Relaxed structures from a DFT study of the aqueous cleavage of the Si-N bond of Si(NH2)3-NHSi(OH)3 (a cluster model of silicon nitride) by HF with H3O⁺; 3 further explicit waters, its parts already together

They can include metastable forms and fragments. Learned potentials proposed many of the starting structures.

The reactants' complex (1 F, 20 H, 4 N, 7 O and 2 Si atoms, charge +1, singlet), relaxed in B3LYP-D4 in a continuum of water:
34
pbc="F F F"
N -0.64 2.678 0.697
Si -0.509 1.018 0.568
N -1.962 0.441 -0.35
N 0.799 0.447 -0.545
N -0.313 0.233 2.046
Si 0.199 -1.36 2.526
O 0.384 -1.373 4.156
O -0.921 -2.5 2.244
O 1.556 -1.745 1.703
F -1.994 -2.158 -0.033
O -1.337 0.072 -3.158
O 0.667 1.922 -2.939
O 3.24 0.287 1.001
O -0.096 -1.971 -1.786
H -0.069 3.217 1.346
H -1.049 3.259 -0.033
H -2.087 -0.616 -0.201
H -1.894 0.554 -1.384
H 0.851 1.066 -1.395
H 1.733 0.468 -0.087
H -0.797 0.723 2.805
H 1.104 -0.858 4.549
H -1.386 -2.435 1.353
H 2.253 -1.063 1.562
H -0.102 1.36 -3.198
H 0.65 -0.519 -0.919
H -1.945 -0.161 -3.875
H 3.43 0.989 1.644
H 0.306 2.815 -2.83
H -0.906 -0.768 -2.875
H 4.092 0.079 0.587
H -2.828 0.901 -0.043
H -0.809 -2.218 -1.135
H 0.382 -2.784 -2.004

The products' complex (1 F, 20 H, 4 N, 7 O and 2 Si atoms, charge +1, singlet), relaxed in B3LYP-D4 in a continuum of water:
34
pbc="F F F"
N 0.202 0.706 -2.377
Si -0.07 0.38 -0.479
N -0.274 0.292 1.45
N -1.653 1.535 -0.53
N -0.568 -2.607 2.229
Si 0.968 -3.333 2.011
O 1.425 -3.137 0.458
O 1.107 -4.939 2.35
O 1.92 -2.575 3.116
F 0.863 1.808 -0.223
O -1.155 -0.911 -0.754
O 0.446 4.381 -1.109
O 1.322 -0.641 -0.407
O -0.863 3.309 -3.292
H -0.18 -0.061 -2.939
H 2.162 -0.188 -0.246
H 0.569 0.637 1.917
H -0.404 -0.694 1.758
H -1.488 2.459 -0.119
H -2.005 1.706 -1.477
H -0.479 3.788 -2.519
H -2.436 1.113 -0.019
H 0.732 -5.58 1.727
H 2.785 -2.959 3.319
H -1.298 -2.849 1.558
H -1.054 0.824 1.849
H -0.204 1.584 -2.75
H -0.963 -2.606 3.17
H -0.087 4.862 -0.457
H -0.738 -1.779 -0.832
H 1.204 0.747 -2.586
H 1.397 -2.205 0.097
H 0.64 3.518 -0.691
H -1.822 3.412 -3.202

An intermediate (1 F, 20 H, 4 N, 7 O and 2 Si atoms, charge +1, singlet), relaxed in B3LYP-D4 in a continuum of water:
34
pbc="F F F"
N -1.328 -2.128 -0.803
Si -0.533 -1.238 0.732
N 0.153 -0.507 2.395
N 1.013 -1.941 0.383
N -0.993 0.315 0.126
Si -0.379 1.908 0.268
O -1.316 2.761 1.32
O 1.137 1.881 0.893
O -0.454 2.662 -1.182
F -1.637 -2.042 1.657
O 1.108 1.135 -2.837
O 2.542 0.188 -0.721
O -1.932 1.21 3.579
O -0.322 -1.181 -3.335
H -2.336 -1.949 -0.868
H -0.916 -1.828 -1.712
H 0.498 -1.24 3.023
H 0.921 0.161 2.259
H 2.078 -0.629 -0.391
H 1.658 -2.13 1.149
H 1.806 1.375 0.369
H 1.085 -2.691 -0.303
H -0.588 0.001 2.912
H 0.076 2.228 -1.896
H -1.683 0.272 -0.626
H -2.821 0.837 3.485
H 1.618 1.529 -3.561
H -1.842 1.837 2.828
H 0.205 -0.355 -3.218
H 1.771 0.803 -2.182
H -1.232 -3.147 -0.747
H -1.121 3.697 1.481
H 0.274 -1.794 -3.791
H 3.491 -0.001 -0.686

An intermediate (1 F, 20 H, 4 N, 7 O and 2 Si atoms, charge +1, singlet), relaxed in B3LYP-D4 in a continuum of water:
34
pbc="F F F"
N 0.261 1.86 2.65
Si 0.857 0.875 1.052
N 0.572 2.535 0.018
N 1.63 0.125 -0.571
N -0.812 0.373 0.653
Si -1.653 -1.085 0.816
O -0.543 -2.304 1.003
O -2.671 -1.024 2.117
O -2.614 -1.446 -0.465
F 2.419 1.503 1.401
O -0.147 1.316 -2.641
O -1.099 -1.278 -2.75
O 1.179 -0.559 1.968
O 0.736 -2.774 -1.404
H 0.189 1.202 3.432
H -0.665 2.286 2.552
H -0.133 3.162 0.416
H 1.434 3.083 -0.058
H 1.51 -0.892 -0.618
H 2.636 0.305 -0.638
H -0.521 0.412 -2.772
H 1.194 0.496 -1.429
H -3.296 -1.755 2.242
H -2.175 -1.409 -1.349
H -1.415 1.127 0.322
H 0.259 2.326 -0.943
H 0.221 1.569 -3.501
H 2.097 -0.657 2.252
H -0.387 -1.883 -2.418
H -1.415 -1.664 -3.581
H 0.908 2.598 2.947
H 0.253 -1.927 1.462
H 0.923 -3.697 -1.629
H 0.27 -2.796 -0.535

An intermediate (1 F, 20 H, 4 N, 7 O and 2 Si atoms, charge +1, singlet), relaxed in B3LYP-D4 in a continuum of water:
34
pbc="F F F"
N 1.861 -1.06 2.86
Si 1.233 -0.383 1.148
N 0.214 0.983 2.077
N 2.414 -1.674 0.296
N 0.77 0.342 -0.59
Si -0.118 -0.639 -1.844
O -1.298 -1.406 -1.139
O -0.52 0.407 -3.04
O 1.144 -1.553 -2.393
F 2.541 0.7 1.176
O -2.656 1.853 -2.114
O -1.036 2.611 -0.028
O -0.051 -1.472 1.224
O -3.718 -0.383 -1.076
H 2.873 -0.946 2.982
H 1.43 -0.605 3.672
H -0.337 1.583 1.441
H -0.461 0.566 2.726
H 2.31 -2.612 0.697
H 3.405 -1.423 0.37
H -3.259 2.42 -2.618
H 2.211 -1.782 -0.71
H -1.305 0.981 -2.856
H 0.958 -2.369 -2.883
H 1.638 0.705 -1.003
H 0.805 1.621 2.621
H -1.664 2.45 -0.773
H -0.63 -1.527 0.418
H -0.631 3.472 -0.21
H 0.205 1.2 -0.444
H 1.654 -2.059 2.965
H -2.805 -0.81 -1.062
H -3.202 1.106 -1.744
H -3.978 -0.297 -0.147

An intermediate (1 F, 20 H, 4 N, 7 O and 2 Si atoms, charge +1, singlet), relaxed in B3LYP-D4 in a continuum of water:
34
pbc="F F F"
N -1.595 -2.284 -1.306
Si -0.477 -1.282 -0.042
N 0.945 -1.266 -1.173
N 0.117 -3.078 0.65
N -1.181 0.278 -0.57
Si -0.571 1.573 -1.466
O -0.575 3.043 -0.684
O 1.006 1.261 -1.783
O -1.493 1.77 -2.827
F -1.687 -1.461 1.141
O -0.584 0.993 3.004
O 0.679 3.083 1.818
O 0.619 -0.573 1.311
O 2.444 1.243 0.59
H -2.574 -2.268 -1.002
H -1.578 -1.834 -2.227
H 1.825 -1.567 -0.749
H 0.829 -1.839 -2.01
H 0.828 -2.954 1.376
H -0.647 -3.607 1.082
H 0.174 3.171 0.979
H 0.537 -3.68 -0.064
H 1.126 0.227 -1.648
H -1.349 2.564 -3.365
H -2.123 0.421 -0.206
H 0.114 -0.042 2.013
H -0.161 1.829 2.669
H 1.373 0.023 1.031
H 3.393 1.054 0.533
H -0.291 0.904 3.924
H -1.354 -3.27 -1.458
H -1.369 3.594 -0.751
H 2.137 1.409 -0.332
H 1.462 2.564 1.541

An intermediate (1 F, 20 H, 4 N, 7 O and 2 Si atoms, charge +1, singlet), relaxed in B3LYP-D4 in a continuum of water:
34
pbc="F F F"
N -1.761 -2.094 -1.883
Si -0.325 -1.415 -0.755
N 0.889 -1.592 -2.271
N 1.159 -0.947 0.347
N -0.756 0.253 -1.122
Si 0.001 1.772 -0.894
O -0.921 2.543 0.293
O 1.528 1.658 -0.47
O -0.271 2.616 -2.307
F -0.007 -3.044 -0.383
O -1.583 0.599 2.114
O 0.856 0.246 3.215
O -1.492 -1.451 0.69
O 2.27 2.179 1.971
H -2.659 -2.059 -1.39
H -1.89 -1.568 -2.754
H 1.263 -2.541 -2.385
H 0.439 -1.341 -3.158
H 0.912 -0.877 1.342
H 1.923 -1.626 0.291
H 1.401 0.991 2.84
H 1.529 -0.001 0.08
H 1.701 -0.968 -2.2
H -0.037 3.556 -2.312
H -1.709 0.359 -1.472
H -1.572 -0.578 1.29
H -0.735 0.507 2.624
H -1.466 -2.234 1.264
H 1.979 3.075 2.196
H -1.421 1.365 1.509
H -1.617 -3.075 -2.145
H -0.581 3.378 0.649
H 1.972 2.03 1.012
H 0.98 0.283 4.175

An intermediate (1 F, 20 H, 4 N, 7 O and 2 Si atoms, charge +1, singlet), relaxed in B3LYP-D4 in a continuum of water:
34
pbc="F F F"
N -1.457 -0.091 1.427
Si 0.315 0.238 1.565
N -0.057 2.152 1.792
N 0.305 0.076 3.525
N 0.571 0.652 -0.398
Si -0.817 1.035 -1.46
O -1.918 -0.117 -1.154
O -1.22 2.519 -0.894
O -0.423 1.144 -3.018
F 1.969 0.632 1.71
O -0.547 -2.741 -0.739
O 1.637 -1.811 -2.083
O 0.655 -1.434 1.335
O 0.414 -0.977 -4.344
H -2.079 0.585 1.871
H -0.171 -2.332 0.081
H -0.568 2.549 0.989
H 0.809 2.691 1.885
H -0.533 0.457 3.977
H 1.114 0.522 3.969
H 0.89 -2.283 -1.636
H 0.343 -0.915 3.782
H -2.013 2.976 -1.213
H -0.136 0.346 -3.556
H 1.279 1.394 -0.458
H -0.622 2.368 2.619
H 1.055 -0.176 -0.778
H 1.597 -1.649 1.291
H 2.389 -2.422 -2.058
H -1.169 -2.065 -1.063
H -1.701 -1.005 1.811
H -1.915 -0.212 -0.115
H 0.966 -1.36 -3.615
H 1.037 -0.744 -5.048

An intermediate (1 F, 20 H, 4 N, 7 O and 2 Si atoms, charge +1, singlet), relaxed in B3LYP-D4 in a continuum of water:
34
pbc="F F F"
N 0.038 2.427 -1.221
Si -0.485 1.15 0.168
N -1.004 0.032 1.678
N -2.38 1.35 -0.275
N 1.39 1.145 0.88
Si 2.348 -0.367 0.659
O 3.931 -0.056 0.891
O 2.131 -0.798 -0.881
O 1.732 -1.361 1.783
F -0.708 2.502 1.182
O 0.614 -3.597 1.02
O -1.228 0.065 -3.319
O -0.275 -0.121 -0.85
O -1.316 -2.477 -0.476
H 0.044 3.406 -0.916
H -0.578 2.37 -2.039
H -1.312 0.564 2.498
H -1.763 -0.614 1.436
H -2.566 2.045 -1.005
H -2.95 1.638 0.527
H 1.338 1.395 1.875
H -2.77 0.467 -0.624
H 1.12 -0.582 -1.061
H 1.338 -2.253 1.52
H 1.899 1.936 0.469
H -0.224 -0.567 1.983
H -0.136 -3.255 0.457
H -0.483 -0.096 -3.916
H -0.842 -0.016 -2.397
H 0.194 -4.081 1.747
H 0.973 2.221 -1.589
H 4.296 -0.047 1.789
H -1.434 -2.871 -1.352
H -0.932 -1.554 -0.642
